Relaxed structures from a DFT study of Fe on Ti's site at the stacking fault on (001) in TiSi2 (Fddd)

They can include metastable forms and reference structures, such as a clean host or a free molecule. Learned potentials proposed many of the starting structures, and made any amorphous part.

A guest at one site (FeSi72Ti35, net moment 1.8 μB), relaxed in r2SCAN:
108
Lattice="7.1151 4.1322 0 -7.1573 4.1322 0 -1.1788 -2.0661 25.6527" pbc="T T T"
Si 1.158 0.673 1.025
Ti -1.199 2.066 1.009
Ti 3.552 2.07 1.006
Si -3.558 3.457 1.026
Si 1.207 3.462 1.012
Si 5.957 3.452 1.011
Si -1.243 4.81 1.011
Si 3.509 4.799 1.012
Ti 1.166 6.194 1.007
Si 0.016 1.392 3.148
Si -2.416 2.737 3.149
Ti -4.781 4.129 3.146
Ti -0.023 4.129 3.142
Ti 4.735 4.13 3.143
Si -2.386 5.524 3.145
Si -0.057 6.869 3.144
Si 2.338 2.734 3.151
Si 2.376 5.526 3.151
Ti 0 -0.002 5.278
Si -2.361 1.385 5.278
Si 2.398 1.387 5.277
Si -4.798 2.739 5.277
Si -0.039 2.741 5.277
Si 4.716 2.739 5.277
Ti -2.398 4.132 5.278
Ti 2.359 4.131 5.282
Si -0.002 5.518 5.276
Si -1.231 0.67 7.416
Ti -3.58 2.062 7.397
Ti 1.178 2.063 7.397
Si -5.927 3.457 7.415
Si -1.169 3.456 7.416
Si 3.59 3.455 7.415
Si -3.63 4.802 7.416
Si 1.126 4.804 7.415
Ti -1.222 6.194 7.399
Si 1.152 0.688 9.556
Ti -1.198 2.064 9.567
Ti 3.56 2.064 9.566
Si -3.55 3.436 9.556
Si 1.208 3.436 9.556
Si 5.966 3.436 9.556
Si -1.247 4.821 9.557
Si 3.51 4.82 9.556
Ti 1.159 6.197 9.566
Si 0.018 1.328 11.711
Si -2.415 2.8 11.71
Si 2.343 2.801 11.708
Ti -4.778 4.13 11.686
Ti -0.019 4.129 11.686
Ti 4.738 4.13 11.686
Si -2.382 5.463 11.711
Si 2.375 5.462 11.712
Si -0.056 6.933 11.709
Si -1.215 0.738 13.862
Ti -3.581 2.069 13.891
Ti 1.177 2.07 13.886
Si -5.943 3.398 13.866
Si -1.184 3.396 13.866
Si 3.569 3.397 13.864
Si -3.619 4.871 13.863
Si 1.14 4.871 13.864
Ti -1.221 6.202 13.89
Ti -0.003 0.002 16.009
Si -2.351 1.376 16.017
Si 2.409 1.375 16.015
Si -4.811 2.764 16.022
Si -0.054 2.765 16.015
Si 4.705 2.765 16.018
Ti -2.403 4.135 16.005
Ti 2.356 4.135 16.009
Si 0.008 5.509 16.022
Si -2.434 2.742 18.145
Si -2.367 5.529 18.144
Ti -2.377 0.004 18.182
Si -4.731 1.4 18.161
Si 0.041 1.401 18.16
Si -7.184 2.737 18.161
Si 2.316 2.739 18.16
Ti -4.778 4.145 18.186
Ti -0.02 4.127 18.186
Si -1.134 -0.656 20.288
Si -3.621 0.663 20.288
Si 1.142 0.699 20.339
Ti -5.959 2.067 20.316
Ti -1.209 2.058 20.283
Ti 3.564 2.077 20.283
Si 1.215 3.439 20.338
Si -3.567 3.455 20.284
Si -1.232 4.816 20.283
Si -1.233 0.667 22.414
Ti -3.577 2.071 22.417
Fe 1.182 2.07 22.42
Si -5.94 3.447 22.433
Si -1.192 3.465 22.394
Si 3.591 3.468 22.413
Si -3.606 4.805 22.394
Si 1.142 4.82 22.433
Ti -1.217 6.199 22.417
Ti -0.013 -0.004 24.544
Si -2.335 1.404 24.544
Si 2.388 1.415 24.495
Si -4.791 2.746 24.548
Si -0.03 2.717 24.494
Si 4.693 2.729 24.543
Ti -2.402 4.131 24.512
Ti 2.368 4.133 24.544
Si -0.009 5.518 24.548

A guest at one site (FeSi72Ti35, net moment 1.8 μB), relaxed in r2SCAN:
108
Lattice="7.1151 4.1322 0 -7.1573 4.1322 0 -1.1788 -2.0661 25.6527" pbc="T T T"
Si 1.16 0.673 1.022
Ti -1.199 2.067 1.025
Ti 3.559 2.066 1.024
Si -3.56 3.457 1.022
Si 1.198 3.458 1.023
Si 5.955 3.457 1.022
Si -1.241 4.806 1.023
Si 3.516 4.806 1.022
Ti 1.158 6.199 1.023
Si 0.018 1.39 3.159
Si -2.419 2.739 3.16
Si 2.34 2.739 3.159
Ti -4.779 4.13 3.158
Ti -0.023 4.129 3.157
Ti 4.735 4.13 3.155
Si -2.382 5.523 3.159
Si 2.376 5.523 3.158
Si -0.06 6.871 3.158
Ti 0.001 -0.001 5.293
Si -2.359 1.387 5.29
Si 2.397 1.388 5.293
Si -4.798 2.738 5.291
Si -0.039 2.738 5.292
Si 4.716 2.739 5.29
Ti -2.399 4.131 5.295
Ti 2.359 4.131 5.293
Si -0.001 5.519 5.29
Si -1.231 0.674 7.431
Ti -3.579 2.059 7.413
Ti 1.177 2.062 7.418
Si -5.924 3.455 7.43
Si -1.167 3.455 7.432
Si 3.591 3.451 7.431
Si -3.632 4.805 7.433
Si 1.127 4.804 7.43
Ti -1.221 6.198 7.411
Si 1.145 0.679 9.571
Ti -1.186 2.068 9.59
Ti 3.551 2.06 9.592
Si -3.546 3.432 9.563
Si 1.221 3.446 9.57
Si 5.964 3.445 9.57
Si -1.247 4.824 9.563
Si 3.515 4.811 9.571
Ti 1.162 6.196 9.586
Si -2.41 2.781 11.708
Ti -4.776 4.113 11.689
Ti -0.017 4.142 11.689
Ti 4.739 4.127 11.71
Si 2.371 5.433 11.715
Si -2.383 5.479 11.708
Si -0.051 6.96 11.713
Si 0.044 1.33 11.764
Si 2.318 2.798 11.763
Si -1.185 3.423 13.844
Si -3.617 4.846 13.842
Si -1.229 0.714 13.869
Ti -3.581 2.071 13.883
Fe 1.176 2.076 13.883
Si -5.943 3.367 13.864
Si 3.581 3.425 13.871
Si 1.139 4.9 13.862
Ti -1.223 6.204 13.882
Ti -0.013 -0.002 15.995
Si -2.334 1.393 16.007
Si 2.395 1.408 15.956
Si -0.044 2.733 15.959
Si 4.687 2.748 16.007
Si -4.809 2.768 16.004
Ti -2.404 4.134 15.965
Ti 2.363 4.137 15.995
Si 0.004 5.505 16.003
Ti -2.379 0.003 18.148
Si -4.725 1.397 18.144
Si 0.037 1.398 18.137
Si -7.192 2.741 18.144
Si -2.432 2.749 18.133
Si 2.319 2.739 18.137
Ti -4.785 4.142 18.144
Ti -0.014 4.13 18.145
Si -2.369 5.522 18.132
Si -1.161 -0.672 20.275
Si -3.597 0.678 20.275
Si 1.157 0.675 20.278
Ti -5.959 2.067 20.27
Ti -1.202 2.067 20.269
Ti 3.557 2.067 20.27
Si -3.562 3.461 20.271
Si 1.199 3.462 20.278
Si -1.239 4.809 20.271
Si -1.217 0.677 22.406
Ti -3.576 2.069 22.408
Ti 1.18 2.068 22.412
Si -5.94 3.459 22.405
Si -1.18 3.46 22.405
Si 3.574 3.458 22.406
Si -3.62 4.808 22.405
Si 1.139 4.808 22.405
Ti -1.222 6.199 22.407
Ti -0.001 0 24.539
Si -2.359 1.393 24.542
Si 2.398 1.392 24.542
Si -4.797 2.74 24.542
Si -0.041 2.741 24.542
Si 4.717 2.741 24.542
Ti -2.401 4.131 24.54
Ti 2.356 4.132 24.539
Si -0.003 5.526 24.542

A guest at one site (FeSi72Ti35, net moment 1.8 μB), relaxed in r2SCAN:
108
Lattice="7.1151 4.1322 0 -7.1573 4.1322 0 -1.1788 -2.0661 25.6527" pbc="T T T"
Si 1.161 0.674 1.019
Ti -1.198 2.066 1.021
Ti 3.559 2.067 1.021
Si -3.559 3.456 1.019
Si 1.198 3.457 1.018
Si 5.955 3.457 1.019
Si -1.24 4.807 1.018
Si 3.518 4.807 1.019
Ti 1.159 6.199 1.022
Si 0.018 1.391 3.155
Si -2.417 2.74 3.155
Si 2.341 2.739 3.154
Ti -4.779 4.13 3.151
Ti -0.022 4.131 3.15
Ti 4.736 4.13 3.151
Si -2.382 5.523 3.154
Si 2.375 5.522 3.155
Si -0.059 6.872 3.155
Ti 0.001 0.001 5.287
Si -2.36 1.388 5.287
Si 2.398 1.387 5.285
Si -4.797 2.74 5.286
Si -0.042 2.74 5.284
Si 4.717 2.74 5.285
Ti -2.399 4.132 5.288
Ti 2.358 4.131 5.288
Si -0.003 5.519 5.285
Si -1.231 0.672 7.425
Ti -3.58 2.063 7.41
Ti 1.177 2.064 7.406
Si -5.927 3.457 7.425
Si -1.169 3.456 7.424
Si 3.59 3.457 7.424
Si -3.632 4.803 7.425
Si 1.127 4.804 7.423
Ti -1.222 6.195 7.407
Si 1.151 0.689 9.563
Ti -1.198 2.065 9.58
Ti 3.559 2.065 9.58
Si -3.553 3.437 9.569
Si 1.207 3.436 9.564
Si 5.965 3.437 9.563
Si -1.247 4.821 9.565
Si 3.511 4.82 9.569
Ti 1.158 6.196 9.577
Si 0.018 1.316 11.717
Si -2.42 2.794 11.721
Si 2.341 2.801 11.711
Ti -4.787 4.133 11.703
Ti -0.02 4.13 11.699
Ti 4.745 4.127 11.704
Si -2.382 5.463 11.712
Si 2.378 5.469 11.723
Si -0.058 6.947 11.714
Si -1.184 0.74 13.905
Ti -3.581 2.071 13.916
Ti 1.176 2.08 13.888
Si -5.978 3.395 13.908
Si -1.19 3.376 13.86
Si 3.578 3.402 13.868
Si -3.627 4.866 13.865
Si 1.142 4.891 13.858
Ti -1.223 6.192 13.888
Fe -0.006 0 16.006
Si -2.367 1.372 16.025
Si 2.421 1.387 16.007
Si -4.796 2.767 16.026
Si -0.045 2.785 15.998
Si 4.688 2.752 16.008
Ti -2.403 4.131 16
Ti 2.352 4.135 16.001
Si -0.004 5.487 15.998
Si -4.737 1.392 18.148
Si 0.042 1.375 18.09
Si -2.419 2.744 18.149
Si 2.304 2.725 18.146
Si -7.199 2.761 18.092
Ti -0.019 4.136 18.143
Si -2.345 5.544 18.146
Ti -2.384 -0.007 18.162
Ti -4.768 4.145 18.163
Si -1.15 -0.671 20.274
Si -3.599 0.68 20.286
Si 1.152 0.674 20.273
Ti -5.959 2.074 20.26
Ti -1.198 2.058 20.261
Ti 3.557 2.066 20.265
Si -3.556 3.456 20.286
Si 1.196 3.461 20.274
Si -1.236 4.809 20.274
Si -1.222 0.676 22.407
Ti -3.576 2.068 22.412
Ti 1.182 2.067 22.407
Si -5.933 3.458 22.407
Si -1.18 3.455 22.401
Si 3.579 3.457 22.405
Si -3.619 4.808 22.405
Si 1.14 4.811 22.401
Ti -1.219 6.2 22.407
Ti 0 -0.001 24.54
Si -2.358 1.392 24.541
Si 2.397 1.392 24.541
Si -4.798 2.741 24.54
Si -0.039 2.74 24.539
Si 4.72 2.741 24.541
Ti -2.398 4.132 24.536
Ti 2.357 4.132 24.536
Si 0 5.526 24.54

A guest at one site (FeSi72Ti35, net moment 1.7 μB), relaxed in r2SCAN:
108
Lattice="7.1151 4.1322 0 -7.1573 4.1322 0 -1.1788 -2.0661 25.6527" pbc="T T T"
Si 1.161 0.676 1.017
Ti -1.198 2.067 1.017
Ti 3.559 2.066 1.022
Si -3.56 3.457 1.017
Si 1.199 3.456 1.015
Si 5.954 3.455 1.017
Si -1.242 4.806 1.016
Si 3.517 4.805 1.016
Ti 1.157 6.197 1.017
Ti -4.78 4.131 3.148
Ti -0.022 4.13 3.149
Ti 4.735 4.13 3.148
Si 0.017 1.39 3.152
Si -2.417 2.739 3.153
Si 2.34 2.74 3.151
Si -2.383 5.522 3.152
Si 2.374 5.523 3.152
Si -0.059 6.872 3.152
Ti 0 -0.001 5.286
Si -2.361 1.388 5.283
Si 2.398 1.387 5.283
Si -4.798 2.739 5.283
Si -0.04 2.74 5.283
Si 4.716 2.74 5.282
Ti -2.399 4.132 5.284
Ti 2.358 4.132 5.284
Si -0.003 5.519 5.282
Si -1.232 0.672 7.423
Ti -3.58 2.064 7.406
Ti 1.178 2.063 7.406
Si -5.925 3.457 7.422
Si -1.169 3.457 7.421
Si 3.589 3.458 7.421
Si -3.632 4.804 7.422
Si 1.127 4.803 7.421
Ti -1.223 6.196 7.404
Si 1.153 0.687 9.565
Ti -1.198 2.065 9.575
Ti 3.559 2.066 9.574
Si -3.55 3.44 9.565
Si 1.208 3.438 9.562
Si 5.967 3.438 9.563
Si -1.251 4.821 9.563
Si 3.51 4.821 9.563
Ti 1.161 6.196 9.574
Si 0.02 1.33 11.719
Si -2.417 2.801 11.717
Si 2.339 2.8 11.719
Ti -4.778 4.13 11.698
Ti -0.018 4.134 11.691
Ti 4.735 4.128 11.692
Si -2.381 5.463 11.718
Si 2.379 5.464 11.72
Si -0.058 6.933 11.716
Si -1.221 0.739 13.86
Ti -3.58 2.082 13.902
Ti 1.177 2.057 13.903
Si -5.945 3.384 13.873
Si -1.183 3.396 13.86
Si 3.562 3.396 13.874
Si -3.615 4.885 13.871
Si 1.15 4.872 13.871
Ti -1.222 6.203 13.898
Ti -0.014 -0.005 16.001
Si -2.363 1.372 16.008
Si 4.686 2.742 16.014
Si -0.041 2.768 16.008
Ti -2.392 4.141 16.002
Ti 2.354 4.134 16.036
Si 0.027 5.53 16.013
Si 2.423 1.358 16.06
Si -4.825 2.781 16.061
Si 0.02 1.396 18.128
Si -7.208 2.732 18.15
Si -2.419 2.742 18.128
Si -2.348 5.537 18.149
Ti -2.377 0.004 18.165
Si -4.734 1.38 18.167
Si 2.336 2.756 18.167
Fe -4.776 4.137 18.165
Ti -0.018 4.136 18.165
Si 1.168 0.653 20.227
Ti -1.201 2.065 20.249
Si -3.566 3.482 20.228
Si -1.132 -0.663 20.282
Si -3.588 0.685 20.285
Ti -5.969 2.064 20.281
Ti 3.568 2.066 20.28
Si 1.19 3.45 20.285
Si -1.267 4.799 20.281
Si -1.221 0.679 22.4
Ti -3.585 2.072 22.396
Ti 1.188 2.062 22.397
Si -5.93 3.464 22.401
Si -1.178 3.454 22.4
Si 3.577 3.46 22.416
Si -3.626 4.801 22.402
Si 1.138 4.805 22.416
Ti -1.22 6.199 22.401
Ti -0.001 -0.002 24.533
Si -2.361 1.394 24.534
Si 2.4 1.396 24.541
Si -4.8 2.735 24.541
Si -0.038 2.737 24.534
Si 4.719 2.739 24.539
Ti -2.4 4.131 24.533
Ti 2.356 4.131 24.538
Si -0.003 5.526 24.539

A guest at one site (FeSi72Ti35, net moment 1.8 μB), relaxed in r2SCAN:
108
Lattice="7.1151 4.1322 0 -7.1573 4.1322 0 -1.1788 -2.0661 25.6527" pbc="T T T"
Si 1.145 0.694 0.97
Ti -1.207 2.056 1.025
Ti 3.568 2.076 1.025
Si 1.213 3.436 0.969
Si -3.568 3.453 1.024
Si 5.978 3.472 1.019
Si -1.231 4.809 1.024
Si 3.494 4.79 1.019
Ti 1.159 6.199 0.993
Si 0.026 1.394 3.146
Si 2.332 2.734 3.145
Ti -4.78 4.137 3.133
Ti -0.022 4.122 3.133
Ti 4.735 4.129 3.135
Si 2.373 5.527 3.144
Si -0.057 6.867 3.143
Si -2.419 2.739 3.159
Si -2.381 5.522 3.159
Ti 0.001 -0.001 5.276
Si -2.359 1.383 5.275
Si 2.403 1.386 5.278
Si -4.799 2.742 5.272
Si -0.046 2.74 5.278
Si 4.715 2.742 5.276
Ti -2.399 4.131 5.28
Ti 2.359 4.13 5.275
Si -0.001 5.516 5.272
Si -1.229 0.671 7.414
Ti -3.58 2.062 7.394
Ti 1.178 2.062 7.398
Si -5.925 3.457 7.413
Si -1.168 3.456 7.414
Si 3.586 3.456 7.413
Si -3.632 4.803 7.414
Si 1.127 4.801 7.413
Ti -1.221 6.195 7.394
Si 1.153 0.688 9.554
Ti -1.197 2.063 9.564
Ti 3.559 2.065 9.564
Si -3.551 3.434 9.554
Si 1.208 3.436 9.553
Si 5.965 3.436 9.554
Si -1.247 4.822 9.553
Si 3.509 4.82 9.554
Ti 1.16 6.196 9.566
Si 0.018 1.33 11.709
Si -2.414 2.8 11.707
Si 2.342 2.801 11.707
Ti -4.777 4.129 11.683
Ti -0.019 4.13 11.681
Ti 4.737 4.129 11.683
Si -2.382 5.462 11.709
Si 2.375 5.461 11.71
Si -0.057 6.933 11.707
Si -1.218 0.739 13.86
Ti -3.58 2.07 13.886
Ti 1.177 2.069 13.888
Si -5.942 3.398 13.863
Si -1.186 3.398 13.861
Si 3.572 3.399 13.863
Si -3.618 4.869 13.861
Si 1.14 4.868 13.86
Ti -1.223 6.202 13.887
Ti -0.003 0.003 16.001
Si -2.35 1.378 16.016
Si 2.403 1.376 16.015
Si -4.809 2.763 16.017
Si -0.052 2.762 16.016
Si 4.709 2.765 16.015
Ti -2.403 4.134 16.006
Ti 2.356 4.136 16.006
Si 0.005 5.511 16.015
Ti -2.378 0.004 18.176
Si -4.728 1.398 18.16
Si 0.034 1.401 18.153
Si -7.192 2.738 18.152
Si -2.43 2.74 18.16
Si 2.327 2.74 18.156
Ti -4.778 4.136 18.177
Ti -0.02 4.136 18.171
Si -2.369 5.531 18.155
Si -1.151 -0.667 20.295
Si -3.601 0.685 20.298
Si 1.15 0.674 20.295
Ti -5.966 2.072 20.301
Ti -1.194 2.063 20.302
Ti 3.557 2.068 20.299
Si -3.556 3.454 20.297
Si 1.201 3.46 20.282
Si -1.242 4.81 20.281
Ti -3.576 2.069 22.45
Ti 1.193 2.071 22.417
Si -1.19 3.454 22.411
Si 3.601 3.47 22.417
Si -3.643 4.797 22.416
Si 1.148 4.815 22.411
Ti -1.231 6.199 22.417
Si -1.209 0.653 22.466
Si -5.948 3.483 22.466
Fe -0.002 -0.003 24.545
Si 2.414 1.401 24.547
Si 4.702 2.732 24.546
Si -0.038 2.753 24.527
Ti -2.4 4.128 24.544
Ti 2.354 4.134 24.544
Si -0.005 5.513 24.528
Si -2.372 1.395 24.566
Si -4.786 2.736 24.565
